Relaxed surfaces of CuTeSeTl3 (I213)

Miller indices refer to the conventional cell with roughly a = 11.3 Å. A slab's termination, or an adsorbate's site, needn't be the most stable one. Unless it was free, the lattice is the bulk crystal's, which may come from another functional.

A (211) slab (12 Cu, 12 Se, 12 Te and 36 Tl atoms), relaxed in r2SCAN+rVV10 with the first 37 atoms held:
72
Lattice="10.1952 0 0 0 16.6487 0 0 0 29.77" pbc="T T F"
Cu 9.407 1.932 11.609
Tl 1.015 5.405 12.006
Tl 5.782 3.324 12.24
Te 5.2 0 12.434
Tl 2.383 10.405 12.49
Tl 2.431 2.081 12.557
Se 10.158 0.091 12.671
Se 10.158 8.324 12.829
Tl 7.764 6.243 12.891
Te 5.2 8.575 12.869
Tl 7.812 14.568 12.958
Tl 4.366 13.383 13.241
Tl 9.228 11.302 13.408
Cu 6.008 10.555 14.012
Tl 7.764 1.185 14.443
Tl 2.431 7.428 14.609
Cu 9.407 8.324 14.954
Te 1.392 4.162 15.127
Se 6.908 4.162 15.127
Cu 9.163 4.162 15.127
Se 6.76 12.395 15.074
Te 1.802 12.236 15.272
Tl 1.015 0.838 15.611
Tl 5.782 7.081 15.845
Cu 2.61 10.256 16.415
Tl 4.413 13.73 16.812
Tl 9.18 11.649 17.046
Te 8.598 8.324 17.24
Tl 5.782 2.081 17.296
Tl 5.829 10.405 17.363
Se 3.361 8.415 17.477
Se 3.361 0 17.635
Te 8.598 0.251 17.675
Tl 0.967 14.568 17.697
Tl 1.015 6.243 17.764
Tl 7.764 5.058 18.047
Tl 2.431 2.977 18.214
Tl 4.109 15.638 7.208
Tl 9.138 1.772 7.742
Tl 6.555 13.094 7.659
Se 7.17 16.029 8.282
Tl 1.252 4.324 8.465
Te 1.891 0.706 8.803
Se 3.688 13.347 9.078
Tl 5.71 1.975 9.24
Cu 2.981 2.595 9.882
Tl 4.746 10.568 9.883
Tl 9.634 15.166 9.951
Te 8.516 3.749 10.276
Se 3.519 4.743 10.36
Cu 6.229 15.873 10.357
Cu 5.471 13.457 10.506
Te 7.6 12.206 10.598
Tl 7.757 8.902 10.816
Tl 2.46 15.187 11.26
Tl 5.964 15.272 19.004
Cu 10.003 1.579 19.391
Tl 0.564 9.385 19.511
Cu 1.91 12.234 19.516
Cu 2.307 0.383 19.597
Se 10.008 3.98 19.644
Te 4.332 12.226 19.664
Se 9.888 12.16 19.9
Te 4.973 3.845 19.954
Tl 3.789 9.166 20.339
Cu 4.551 1.431 20.4
Tl 8.794 15.095 20.674
Tl 7.578 2.188 21.158
Te 0.871 0.509 21.552
Se 5.527 16.385 21.588
Tl 1.963 3.568 21.754
Tl 3.151 14.651 21.836
